Relaxed structures from a DFT study of these cases:
- HfCl4 adsorbed on a full inhibitor layer of trimethoxy(propyl)silane (bound by Si(nPr)(OMe)3 → SiC5H13O2* + CH3O*; 1.3 per nm²) on bare C54-TiSi2(001)
- the reaction HfCl4 → HfCl3* + Cl* at a full inhibitor layer of trimethoxy(propyl)silane (bound by Si(nPr)(OMe)3 → SiC5H13O2* + CH3O*; 1.3 per nm²) on bare C54-TiSi2(001)
- HfCl4 adsorbed on a full inhibitor layer of trimethoxy(propyl)silane (bound by Si(nPr)(OMe)3 → SiC5H13O2* + CH3O*; 1.3 per nm²), less one molecule per cell, on bare C54-TiSi2(001)

They can include metastable forms and reference structures, such as a clean host or a free molecule. Learned potentials proposed many of the starting structures, and made any amorphous part.

A slab (C12H32O6Si66Ti32), relaxed in r2SCAN+rVV10 with the first 48 atoms held:
148
Lattice="12.5473 0 0 -1.763 12.492 0 0 0 25" pbc="T T F"
Si 4.962 0.254 6
Ti 2.242 0.781 6
Si 12.07 1.307 6
Si 9.447 1.816 6
Ti 6.727 2.342 6
Si 4.008 2.869 6
Si 1.384 3.377 6
Ti 11.212 3.904 6
Si 8.493 4.43 6
Si 5.869 4.939 6
Ti 3.15 5.465 6
Si 0.43 5.992 6
Si 10.354 6.5 6
Ti 7.634 7.027 6
Si 4.915 7.553 6
Si 2.292 8.062 6
Ti -0.428 8.588 6
Si 9.4 9.115 6
Si 6.776 9.623 6
Ti 4.057 10.15 6
Si 1.338 10.676 6
Si -1.286 11.184 6
Ti 8.542 11.711 6
Si 5.822 12.238 6
Ti 0 0 8.127
Si 9.828 0.527 8.127
Si 7.204 1.035 8.127
Ti 4.485 1.562 8.127
Si 1.765 2.088 8.127
Si 11.689 2.596 8.127
Ti 8.97 3.123 8.127
Si 6.25 3.65 8.127
Si 3.627 4.158 8.127
Ti 0.907 4.684 8.127
Si 10.735 5.211 8.127
Si 8.112 5.719 8.127
Ti 5.392 6.246 8.127
Si 2.673 6.773 8.127
Si 0.049 7.281 8.127
Ti 9.877 7.808 8.127
Si 7.158 8.334 8.127
Si 4.534 8.842 8.127
Ti 1.815 9.369 8.127
Si -0.905 9.896 8.127
Si 9.019 10.404 8.127
Ti 6.299 10.931 8.127
Si 3.58 11.457 8.127
Si 0.956 11.965 8.127
Ti 2.719 3.128 10.246
Si 9.845 4.242 10.225
Si 0.923 8.316 10.246
Ti 8.11 9.378 10.234
Si 9.875 11.424 10.242
Ti 6.278 -0.001 10.268
Si 3.544 0.546 10.333
Si 0.951 1.069 10.3
Si 8.074 2.065 10.264
Si 5.427 2.56 10.28
Si -0.026 3.657 10.306
Ti 7.158 4.698 10.289
Si 4.478 5.196 10.274
Si 1.856 5.675 10.293
Ti -0.864 6.243 10.25
Si 8.929 6.795 10.326
Si 6.319 7.335 10.279
Si 10.817 8.8 10.251
Si 5.365 9.915 10.315
Si 2.726 10.441 10.267
Ti 0.012 10.944 10.306
Si 7.24 11.938 10.322
Ti 10.761 1.536 10.359
Ti 3.599 7.784 10.358
Si 10.269 3.114 12.233
Si 7.683 3.257 12.309
Si 6.602 6.116 12.317
Si 3.098 9.272 12.327
Si 0.518 9.472 12.319
Ti 10.388 10.091 12.344
Si 5.775 1.321 12.384
Ti 4.985 3.879 12.396
Si -0.361 4.95 12.388
Ti 1.324 7.008 12.394
Si 11.107 7.546 12.35
Si 8.517 8.161 12.43
Si 7.706 10.605 12.431
Si 5.094 11.217 12.423
Si -0.543 12.347 12.385
Si 11.221 0.01 12.493
Ti 8.567 0.827 12.517
Si 3.101 1.921 12.452
Ti 0.406 2.39 12.533
Si 2.284 4.353 12.461
Ti 5.866 8.636 12.537
Ti 9.36 5.489 12.613
Si 3.952 6.33 12.559
Ti 2.247 11.73 12.62
O 9.189 5.581 14.445
H 1.201 7.742 14.401
O 2.11 11.849 14.434
Si 10.998 0.848 14.601
O 9.333 1.233 14.6
O 12.02 2.215 14.572
O 5.462 8.242 14.599
H 4.661 4.048 14.749
Si 4.229 7.054 14.749
H 6.329 4.731 14.936
H 8.738 3.088 15.322
H 11.324 4.049 15.257
H 1.507 6.199 15.263
C 5.347 4.622 15.41
C 1.478 7.289 15.378
H 2.643 0.613 15.49
C 8.902 6.39 15.539
H 9.433 7.351 15.47
H 8.867 10.571 15.451
C 3.63 0.132 15.558
H 4.383 0.928 15.649
H 7.594 1.741 15.571
C 8.645 2.03 15.581
C 12.031 3.269 15.554
H 0.491 3.683 15.592
H 7.826 6.608 15.592
H 2.846 8.938 15.611
H 6.903 9.318 15.581
H 5.267 10.025 15.642
C 5.843 9.097 15.69
O 4.78 5.863 15.763
C 2.853 7.851 15.754
H -0.605 7.296 15.977
H 10.669 12.215 16.188
C 9.598 12.456 16.209
H 5.454 4.022 16.317
C 0.355 7.687 16.325
H 0.277 8.776 16.384
C 8.774 11.174 16.363
H 7.711 11.435 16.433
H 11.764 2.865 16.534
H 9.201 5.895 16.474
H 1.897 12.009 16.466
H 9.067 1.84 16.572
H 5.663 8.588 16.639
H 3.052 7.66 16.816
H 11.217 0.615 17.081
H 0.543 7.305 17.331
H 10.229 10.026 17.482
C 9.184 10.336 17.566
H 8.576 9.432 17.651
H 9.079 10.901 18.496

A slab (C6Cl4H16HfO3Si65Ti32), relaxed in r2SCAN+rVV10 with the first 48 atoms held:
127
Lattice="12.5473 0 0 -1.763 12.492 0 0 0 25" pbc="T T F"
Si 4.962 0.254 6
Ti 2.242 0.781 6
Si 12.07 1.307 6
Si 9.447 1.816 6
Ti 6.727 2.342 6
Si 4.008 2.869 6
Si 1.384 3.377 6
Ti 11.212 3.904 6
Si 8.493 4.43 6
Si 5.869 4.939 6
Ti 3.15 5.465 6
Si 0.43 5.992 6
Si 10.354 6.5 6
Ti 7.634 7.027 6
Si 4.915 7.553 6
Si 2.292 8.062 6
Ti -0.428 8.588 6
Si 9.4 9.115 6
Si 6.776 9.623 6
Ti 4.057 10.15 6
Si 1.338 10.676 6
Si -1.286 11.184 6
Ti 8.542 11.711 6
Si 5.822 12.238 6
Ti 0 0 8.127
Si 9.828 0.527 8.127
Si 7.204 1.035 8.127
Ti 4.485 1.562 8.127
Si 1.765 2.088 8.127
Si 11.689 2.596 8.127
Ti 8.97 3.123 8.127
Si 6.25 3.65 8.127
Si 3.627 4.158 8.127
Ti 0.907 4.684 8.127
Si 10.735 5.211 8.127
Si 8.112 5.719 8.127
Ti 5.392 6.246 8.127
Si 2.673 6.773 8.127
Si 0.049 7.281 8.127
Ti 9.877 7.808 8.127
Si 7.158 8.334 8.127
Si 4.534 8.842 8.127
Ti 1.815 9.369 8.127
Si -0.905 9.896 8.127
Si 9.019 10.404 8.127
Ti 6.299 10.931 8.127
Si 3.58 11.457 8.127
Si 0.956 11.965 8.127
Si 9.867 4.224 10.23
Ti -0.863 6.242 10.228
Si 0.921 8.298 10.245
Si 9.888 11.418 10.248
Si 3.566 0.53 10.308
Si 0.941 1.071 10.287
Si 8.062 2.068 10.253
Si 5.397 2.594 10.309
Ti 2.702 3.132 10.272
Si -0.029 3.681 10.313
Ti 7.174 4.678 10.269
Si 1.858 5.701 10.267
Si 8.96 6.75 10.258
Si 6.3 7.325 10.27
Ti 3.608 7.795 10.297
Si 10.825 8.771 10.277
Ti 8.117 9.368 10.277
Si 5.368 9.907 10.312
Si 2.728 10.412 10.302
Ti 0.01 10.932 10.317
Si 7.205 11.989 10.269
Ti 4.506 12.483 10.257
Ti 10.773 1.553 10.362
Si 4.473 5.223 10.352
Si 10.23 3.098 12.255
Si 7.664 3.246 12.287
Si 6.664 6.075 12.282
Si 8.648 7.951 12.302
Si 0.535 9.437 12.324
Si 7.607 10.811 12.319
Si 5.817 1.309 12.391
Si 3.172 1.775 12.399
Si 2.152 4.488 12.378
Si -0.477 5.027 12.426
Ti 1.344 6.997 12.408
Si 11.196 7.446 12.423
Si 3.118 9.173 12.367
Ti 10.392 10.093 12.354
Si 5.031 11.193 12.41
Si -0.524 12.384 12.363
Si 11.263 0.04 12.47
Ti 8.544 0.826 12.505
Ti 0.39 2.392 12.519
Ti 4.984 3.913 12.534
Ti 9.347 5.473 12.529
Si 4.062 6.488 12.531
Ti 5.882 8.584 12.502
Ti 2.247 11.697 12.628
H 9.613 10.411 14.388
O 2.165 11.491 14.415
Si 10.975 0.816 14.596
O 9.319 1.204 14.571
O 12.019 2.172 14.576
Hf 5.598 6.244 14.651
H 11.175 9.57 14.799
Cl 8.235 5.626 14.917
Cl 6.294 8.637 14.936
Cl 5.254 3.788 14.966
C 10.317 10.125 15.196
H 11.322 3.967 15.361
H -0.981 11.868 15.436
H 8.523 2.901 15.475
H 7.542 1.421 15.595
C 8.553 1.822 15.632
C 12.065 3.201 15.59
H 0.513 3.643 15.581
H 1.601 9.936 15.629
C 2.319 10.765 15.595
H 3.327 10.34 15.656
H 9.739 9.432 15.81
Cl 3.672 6.662 16.031
C 10.745 11.372 15.965
C 9.574 12.356 16.171
H 2.152 11.415 16.461
H 8.677 11.807 16.48
H 9.008 1.586 16.596
H 11.867 2.765 16.57
H -1.401 11.066 16.934
H 11.568 0.56 16.984

A slab (C6Cl4H16HfO3Si65Ti32), relaxed in r2SCAN+rVV10 with the first 48 atoms held:
127
Lattice="12.5473 0 0 -1.763 12.492 0 0 0 25" pbc="T T F"
Si 4.962 0.254 6
Ti 2.242 0.781 6
Si 12.07 1.307 6
Si 9.447 1.816 6
Ti 6.727 2.342 6
Si 4.008 2.869 6
Si 1.384 3.377 6
Ti 11.212 3.904 6
Si 8.493 4.43 6
Si 5.869 4.939 6
Ti 3.15 5.465 6
Si 0.43 5.992 6
Si 10.354 6.5 6
Ti 7.634 7.027 6
Si 4.915 7.553 6
Si 2.292 8.062 6
Ti -0.428 8.588 6
Si 9.4 9.115 6
Si 6.776 9.623 6
Ti 4.057 10.15 6
Si 1.338 10.676 6
Si -1.286 11.184 6
Ti 8.542 11.711 6
Si 5.822 12.238 6
Ti 0 0 8.127
Si 9.828 0.527 8.127
Si 7.204 1.035 8.127
Ti 4.485 1.562 8.127
Si 1.765 2.088 8.127
Si 11.689 2.596 8.127
Ti 8.97 3.123 8.127
Si 6.25 3.65 8.127
Si 3.627 4.158 8.127
Ti 0.907 4.684 8.127
Si 10.735 5.211 8.127
Si 8.112 5.719 8.127
Ti 5.392 6.246 8.127
Si 2.673 6.773 8.127
Si 0.049 7.281 8.127
Ti 9.877 7.808 8.127
Si 7.158 8.334 8.127
Si 4.534 8.842 8.127
Ti 1.815 9.369 8.127
Si -0.905 9.896 8.127
Si 9.019 10.404 8.127
Ti 6.299 10.931 8.127
Si 3.58 11.457 8.127
Si 0.956 11.965 8.127
Si 5.401 2.628 10.25
Ti 2.699 3.119 10.245
Si 9.883 4.182 10.204
Ti 7.182 4.695 10.247
Si 8.945 6.769 10.233
Si 10.807 8.831 10.242
Ti 6.259 0.03 10.283
Si 3.553 0.543 10.318
Si 0.966 1.026 10.301
Ti 10.768 1.551 10.337
Si 8.03 2.11 10.336
Si 0.008 3.599 10.264
Si 4.448 5.217 10.263
Si 1.843 5.71 10.322
Ti 11.664 6.242 10.293
Si 6.309 7.265 10.324
Ti 3.598 7.8 10.293
Si 0.89 8.307 10.297
Ti 8.093 9.382 10.321
Si 5.391 9.853 10.27
Si 2.724 10.4 10.344
Ti 0.017 10.925 10.259
Si 9.871 11.449 10.254
Si 7.203 12.034 10.29
Si 10.181 3.04 12.242
Si 5.735 1.475 12.316
Si -0.373 4.792 12.313
Si 4.092 6.408 12.348
Si 11.105 7.667 12.331
Si 8.556 7.872 12.329
Si 5.009 11.095 12.273
Si 3.145 1.873 12.424
Si 7.613 3.467 12.436
Ti 4.926 3.927 12.419
Si 2.248 4.381 12.417
Ti 9.444 5.453 12.353
Si 6.729 5.935 12.435
Si 0.476 9.546 12.367
Ti 10.308 10.122 12.369
Si 7.609 10.887 12.351
Si -0.483 12.216 12.379
Si 11.286 0.125 12.474
Ti 0.478 2.362 12.512
Ti 5.837 8.608 12.515
Si 3.105 9.081 12.498
Ti 8.475 0.835 12.601
Ti 1.295 6.985 12.588
Ti 2.289 11.714 12.553
H 9.582 10.489 14.398
O 2.536 11.749 14.527
Si 11.17 0.957 14.61
O 9.647 1.663 14.63
O -0.161 2.162 14.569
Hf 4.049 10.312 14.641
Cl 1.063 6.828 14.848
Cl 6.049 8.748 14.948
H 11.035 9.501 14.894
Cl 5.565 12.276 15.079
H 2.898 0.611 15.206
C 10.221 10.145 15.239
H -0.435 4.06 15.375
H -0.935 11.766 15.488
C 3.804 0.109 15.554
H 8.027 2.452 15.62
C 0.118 3.144 15.592
H 1.184 3.364 15.569
H 9.459 3.508 15.561
C 9.113 2.479 15.685
H 4.563 0.86 15.794
H 9.543 9.534 15.839
C 10.737 11.358 16.005
C 9.659 12.447 16.171
H 1.826 12 16.44
H 8.701 11.99 16.446
H -0.163 2.75 16.569
Cl 2.976 9.39 16.554
H 9.424 2.09 16.657
H 11.687 0.627 16.995
H -1.458 11.027 16.986

A slab (C6Cl4H16HfO3Si65Ti32), relaxed in r2SCAN+rVV10 with the first 48 atoms held:
127
Lattice="12.5473 0 0 -1.763 12.492 0 0 0 25" pbc="T T F"
Si 4.962 0.254 6
Ti 2.242 0.781 6
Si 12.07 1.307 6
Si 9.447 1.816 6
Ti 6.727 2.342 6
Si 4.008 2.869 6
Si 1.384 3.377 6
Ti 11.212 3.904 6
Si 8.493 4.43 6
Si 5.869 4.939 6
Ti 3.15 5.465 6
Si 0.43 5.992 6
Si 10.354 6.5 6
Ti 7.634 7.027 6
Si 4.915 7.553 6
Si 2.292 8.062 6
Ti -0.428 8.588 6
Si 9.4 9.115 6
Si 6.776 9.623 6
Ti 4.057 10.15 6
Si 1.338 10.676 6
Si -1.286 11.184 6
Ti 8.542 11.711 6
Si 5.822 12.238 6
Ti 0 0 8.127
Si 9.828 0.527 8.127
Si 7.204 1.035 8.127
Ti 4.485 1.562 8.127
Si 1.765 2.088 8.127
Si 11.689 2.596 8.127
Ti 8.97 3.123 8.127
Si 6.25 3.65 8.127
Si 3.627 4.158 8.127
Ti 0.907 4.684 8.127
Si 10.735 5.211 8.127
Si 8.112 5.719 8.127
Ti 5.392 6.246 8.127
Si 2.673 6.773 8.127
Si 0.049 7.281 8.127
Ti 9.877 7.808 8.127
Si 7.158 8.334 8.127
Si 4.534 8.842 8.127
Ti 1.815 9.369 8.127
Si -0.905 9.896 8.127
Si 9.019 10.404 8.127
Ti 6.299 10.931 8.127
Si 3.58 11.457 8.127
Si 0.956 11.965 8.127
Si 9.867 4.225 10.23
Ti -0.862 6.24 10.227
Si 0.924 8.293 10.243
Si 9.887 11.418 10.248
Ti 4.503 12.486 10.245
Si 3.561 0.532 10.315
Si 0.942 1.073 10.285
Si 8.06 2.064 10.252
Si 5.403 2.582 10.321
Ti 2.704 3.129 10.262
Si -0.03 3.68 10.314
Ti 7.173 4.678 10.268
Si 1.861 5.694 10.269
Si 8.958 6.753 10.259
Si 6.295 7.335 10.271
Ti 3.606 7.797 10.301
Si 10.823 8.772 10.277
Ti 8.114 9.372 10.273
Si 5.361 9.921 10.323
Si 2.729 10.416 10.303
Ti 0.009 10.931 10.321
Si 7.209 11.99 10.271
Ti 10.774 1.555 10.359
Si 4.473 5.221 10.356
Si 10.228 3.102 12.254
Si 7.661 3.241 12.284
Si 6.658 6.083 12.275
Si 8.647 7.961 12.301
Si 0.535 9.424 12.321
Si 7.6 10.807 12.32
Si 5.837 1.259 12.417
Si 3.166 1.8 12.409
Si 2.162 4.46 12.386
Si -0.484 5.03 12.43
Ti 1.347 6.989 12.405
Si 11.192 7.443 12.423
Si 3.118 9.176 12.374
Ti 10.391 10.092 12.356
Si 5.015 11.255 12.431
Si -0.529 12.392 12.36
Si 11.256 0.04 12.469
Ti 8.545 0.826 12.517
Ti 0.387 2.391 12.524
Ti 4.992 3.909 12.54
Ti 9.334 5.477 12.533
Si 4.06 6.479 12.543
Ti 5.872 8.595 12.508
Ti 2.242 11.7 12.635
H 9.62 10.405 14.396
O 2.125 11.491 14.419
Si 10.974 0.814 14.596
O 9.32 1.208 14.575
O 12.019 2.17 14.578
Hf 5.616 6.248 14.658
H -1.341 9.596 14.78
Cl 8.251 5.634 14.927
Cl 6.299 8.645 14.936
Cl 5.285 3.79 14.967
C 10.342 10.13 15.192
H 11.299 3.955 15.369
H -0.976 11.887 15.433
H 8.533 2.908 15.481
H 2.505 9.771 15.478
H 7.548 1.43 15.605
C 8.561 1.828 15.639
C 12.058 3.2 15.59
H 0.498 3.659 15.57
C 2.4 10.854 15.627
H 9.788 9.422 15.811
C 10.755 11.382 15.962
Cl 3.726 6.651 16.086
H 3.336 11.234 16.051
C 9.574 12.352 16.169
H 1.591 11.037 16.344
H 8.681 11.793 16.472
H 9.02 1.593 16.601
H 11.878 2.761 16.572
H -1.387 11.08 16.931
H 11.558 0.556 16.986

A slab (C6H16O3Si65Ti32), relaxed in r2SCAN+rVV10 with the first 48 atoms held:
122
Lattice="12.5473 0 0 -1.763 12.492 0 0 0 25" pbc="T T F"
Si 4.962 0.254 6
Ti 2.242 0.781 6
Si 12.07 1.307 6
Si 9.447 1.816 6
Ti 6.727 2.342 6
Si 4.008 2.869 6
Si 1.384 3.377 6
Ti 11.212 3.904 6
Si 8.493 4.43 6
Si 5.869 4.939 6
Ti 3.15 5.465 6
Si 0.43 5.992 6
Si 10.354 6.5 6
Ti 7.634 7.027 6
Si 4.915 7.553 6
Si 2.292 8.062 6
Ti -0.428 8.588 6
Si 9.4 9.115 6
Si 6.776 9.623 6
Ti 4.057 10.15 6
Si 1.338 10.676 6
Si -1.286 11.184 6
Ti 8.542 11.711 6
Si 5.822 12.238 6
Ti 0 0 8.127
Si 9.828 0.527 8.127
Si 7.204 1.035 8.127
Ti 4.485 1.562 8.127
Si 1.765 2.088 8.127
Si 11.689 2.596 8.127
Ti 8.97 3.123 8.127
Si 6.25 3.65 8.127
Si 3.627 4.158 8.127
Ti 0.907 4.684 8.127
Si 10.735 5.211 8.127
Si 8.112 5.719 8.127
Ti 5.392 6.246 8.127
Si 2.673 6.773 8.127
Si 0.049 7.281 8.127
Ti 9.877 7.808 8.127
Si 7.158 8.334 8.127
Si 4.534 8.842 8.127
Ti 1.815 9.369 8.127
Si -0.905 9.896 8.127
Si 9.019 10.404 8.127
Ti 6.299 10.931 8.127
Si 3.58 11.457 8.127
Si 0.956 11.965 8.127
Ti 2.708 3.129 10.245
Si 9.868 4.218 10.21
Ti -0.874 6.245 10.239
Si 0.923 8.291 10.244
Ti 8.093 9.37 10.245
Ti 6.271 0.001 10.268
Si 3.543 0.555 10.336
Si 0.934 1.081 10.282
Si 8.049 2.074 10.279
Si 5.428 2.559 10.285
Si -0.027 3.681 10.32
Ti 7.175 4.692 10.308
Si 4.476 5.189 10.267
Si 1.859 5.675 10.292
Si 8.928 6.814 10.281
Si 6.312 7.308 10.268
Ti 3.608 7.808 10.316
Si 10.83 8.78 10.281
Si 5.348 9.94 10.296
Si 2.72 10.444 10.284
Ti 0.012 10.934 10.334
Si 9.877 11.405 10.251
Si 7.24 11.934 10.331
Ti 10.759 1.542 10.383
Si 10.233 3.134 12.26
Si 0.565 9.412 12.33
Si 5.804 1.304 12.405
Si 7.682 3.279 12.373
Ti 4.98 3.869 12.407
Si 2.242 4.343 12.446
Ti 9.351 5.498 12.386
Si 6.658 6.138 12.391
Si 4.115 6.338 12.392
Ti 1.442 7.001 12.398
Si 11.21 7.437 12.449
Si 8.537 8.131 12.429
Ti 5.802 8.621 12.407
Si 3.124 9.264 12.377
Ti 10.414 10.083 12.38
Si 5.061 11.241 12.431
Si -0.542 12.407 12.361
Si 11.223 -0.001 12.48
Ti 8.548 0.814 12.528
Si 3.094 1.933 12.459
Ti 0.389 2.395 12.521
Si -0.437 5.068 12.451
Si 7.691 10.565 12.454
Ti 2.221 11.745 12.619
O 2.07 11.851 14.425
H 9.923 10.377 14.537
Si 10.982 0.802 14.596
O 9.323 1.198 14.606
O 12.016 2.166 14.573
H -0.973 9.782 14.986
H 11.419 4.003 15.326
C 10.654 10.238 15.357
H 8.631 2.942 15.488
H -0.894 12.14 15.477
C 3.859 0.076 15.612
H 3.158 0.921 15.569
H 7.577 1.517 15.643
C 12.095 3.184 15.585
H 0.57 3.559 15.61
C 8.61 1.863 15.661
H 4.864 0.481 15.794
H 10.165 9.52 16.021
C 10.908 11.573 16.046
C 9.613 12.399 16.197
H 8.778 11.745 16.472
H 1.821 11.924 16.456
H 9.063 1.623 16.626
H 11.83 2.769 16.559
H 11.479 0.632 17.013
H -1.195 11.387 17.029

A slab (C6Cl4H16HfO3Si65Ti32), relaxed in r2SCAN+rVV10 with the first 48 atoms held:
127
Lattice="12.5473 0 0 -1.763 12.492 0 0 0 25" pbc="T T F"
Si 4.962 0.254 6
Ti 2.242 0.781 6
Si 12.07 1.307 6
Si 9.447 1.816 6
Ti 6.727 2.342 6
Si 4.008 2.869 6
Si 1.384 3.377 6
Ti 11.212 3.904 6
Si 8.493 4.43 6
Si 5.869 4.939 6
Ti 3.15 5.465 6
Si 0.43 5.992 6
Si 10.354 6.5 6
Ti 7.634 7.027 6
Si 4.915 7.553 6
Si 2.292 8.062 6
Ti -0.428 8.588 6
Si 9.4 9.115 6
Si 6.776 9.623 6
Ti 4.057 10.15 6
Si 1.338 10.676 6
Si -1.286 11.184 6
Ti 8.542 11.711 6
Si 5.822 12.238 6
Ti 0 0 8.127
Si 9.828 0.527 8.127
Si 7.204 1.035 8.127
Ti 4.485 1.562 8.127
Si 1.765 2.088 8.127
Si 11.689 2.596 8.127
Ti 8.97 3.123 8.127
Si 6.25 3.65 8.127
Si 3.627 4.158 8.127
Ti 0.907 4.684 8.127
Si 10.735 5.211 8.127
Si 8.112 5.719 8.127
Ti 5.392 6.246 8.127
Si 2.673 6.773 8.127
Si 0.049 7.281 8.127
Ti 9.877 7.808 8.127
Si 7.158 8.334 8.127
Si 4.534 8.842 8.127
Ti 1.815 9.369 8.127
Si -0.905 9.896 8.127
Si 9.019 10.404 8.127
Ti 6.299 10.931 8.127
Si 3.58 11.457 8.127
Si 0.956 11.965 8.127
Ti 6.269 0.015 10.243
Ti 2.693 3.122 10.232
Si 9.876 4.202 10.196
Ti -0.88 6.239 10.229
Si 8.942 6.769 10.239
Si 3.561 0.537 10.306
Si 0.933 1.069 10.278
Si 8.036 2.105 10.284
Si 5.403 2.591 10.316
Si -0.012 3.681 10.313
Ti 7.181 4.694 10.294
Si 4.484 5.156 10.272
Si 1.849 5.706 10.297
Ti 3.609 7.817 10.282
Si 0.93 8.28 10.277
Si 10.837 8.775 10.277
Ti 8.099 9.367 10.315
Si 5.359 9.925 10.321
Si 2.698 10.463 10.268
Ti 0.001 10.926 10.319
Si 9.873 11.42 10.25
Si 7.206 11.995 10.284
Ti 10.769 1.547 10.358
Si 6.303 7.263 10.357
Si 10.264 3.105 12.233
Si 4.132 6.402 12.289
Si 8.687 7.911 12.349
Si 3.116 9.283 12.3
Si 0.537 9.428 12.347
Si -0.549 12.379 12.349
Si 5.808 1.297 12.409
Si 3.114 1.795 12.376
Si 7.68 3.334 12.352
Si 2.18 4.411 12.352
Si -0.394 5.048 12.425
Ti 9.455 5.474 12.369
Si 11.269 7.468 12.429
Ti 10.386 10.094 12.356
Si 7.555 10.818 12.358
Si 4.984 11.266 12.416
Si 11.232 0.036 12.479
Ti 8.533 0.852 12.525
Ti 0.398 2.383 12.51
Ti 4.905 3.9 12.536
Si 6.743 6.017 12.524
Ti 5.781 8.585 12.507
Ti 1.458 6.997 12.562
Ti 2.216 11.718 12.634
H 9.668 10.436 14.413
O 2.078 11.555 14.42
Si 10.979 0.853 14.595
O 9.334 1.294 14.578
O 12.057 2.184 14.561
Hf 5.242 6.283 14.65
H -1.3 9.639 14.843
Cl 2.604 6.866 14.911
Cl 5.583 8.741 14.943
Cl 4.617 3.887 14.984
C 10.373 10.175 15.229
H 8.661 3.085 15.4
H 11.474 4.002 15.384
H -0.974 11.954 15.446
H 0.654 3.599 15.531
H 7.591 1.683 15.61
C 8.628 2.015 15.612
C -0.358 3.2 15.579
H 1.968 9.859 15.57
C 2.224 10.922 15.653
H 9.809 9.478 15.852
Cl 7.213 5.898 15.999
H 3.262 10.997 15.995
C 10.764 11.444 15.982
C 9.567 12.399 16.174
H 1.573 11.391 16.398
H 8.677 11.83 16.465
H 9.082 1.804 16.583
H 12.011 2.766 16.564
H 11.53 0.605 16.994
H -1.373 11.161 16.955
